Relaxed structures from a DFT study of a free-standing (11-20) film of 6 cation layers cut from α (corundum, R-3c) Al2O3; indexed on a 4.8 × 4.8 × 13.0 Å cell, with 1 NH3 taken up on each face per 36 Å² cell

They can include metastable forms, forms that only their symmetry keeps from distorting, and reference structures, such as a clean host or a free molecule. Many lattices were held, and may come from another functional. Learned potentials proposed many of the starting structures, and made any amorphous part.

A film (24 Al, 6 H, 2 N and 36 O atoms), relaxed in r2SCAN+rVV10:
68
Lattice="5.1177 0 0 0.7097 6.946 0 0 0 31.1" pbc="T T F"
H 4.055 0.607 7.01
H 2.551 1.131 7.452
N 3.351 0.577 7.74
H 3.682 6.547 7.874
O 3.03 5.212 8.682
O 0.833 0.703 8.928
O 4.725 2.865 8.902
Al 4.195 1.091 9.435
Al 4.33 4.459 9.596
Al 1.766 5.99 9.643
Al 1.17 2.405 9.741
O 4.99 6.23 10.18
O 1.233 4.174 10.293
O 2.76 1.766 10.456
O 0.19 1.726 11.149
O 3.765 4.149 11.292
O 2.454 6.291 11.295
Al 4.244 5.922 11.937
Al 1.639 1.024 12.028
Al 3.86 2.436 11.985
Al 1.985 4.504 11.976
O 3.429 0.673 12.694
O 2.075 2.794 12.708
O 0.544 5.219 12.885
O 3.097 5.211 13.447
O 4.628 2.803 13.642
O 0.866 0.673 13.657
Al 4.192 1.03 14.362
Al 1.297 2.453 14.369
Al 4.534 4.51 14.355
Al 1.661 5.913 14.366
O 1.212 4.153 15.085
O 4.982 6.274 15.081
O 2.745 1.741 15.275
O 0.187 1.741 15.825
O 3.771 4.153 16.015
O 2.423 6.274 16.019
Al 1.633 1.03 16.739
Al 3.856 2.453 16.732
Al 1.975 4.51 16.746
Al 4.22 5.913 16.734
O 3.425 0.673 17.443
O 2.068 2.803 17.458
O 0.539 5.212 17.653
O 3.103 5.22 18.216
O 0.87 0.673 18.407
O 4.634 2.794 18.392
Al 4.198 1.025 19.073
Al 1.301 2.436 19.115
Al 4.544 4.505 19.124
Al 1.685 5.923 19.164
O 1.206 4.15 19.808
O 5.013 6.292 19.805
O 2.748 1.727 19.952
O 0.201 1.767 20.645
O 3.792 4.175 20.808
O 2.431 6.231 20.92
Al 3.729 2.406 21.359
Al 1.772 4.46 21.504
Al 4.325 5.991 21.457
Al 1.636 1.092 21.666
O 3.392 0.703 22.173
O 2.166 2.866 22.198
O 5.589 5.213 22.418
H 1.123 6.548 23.226
N 0.792 0.578 23.36
H 5.11 1.132 23.648
H 1.496 0.608 24.09
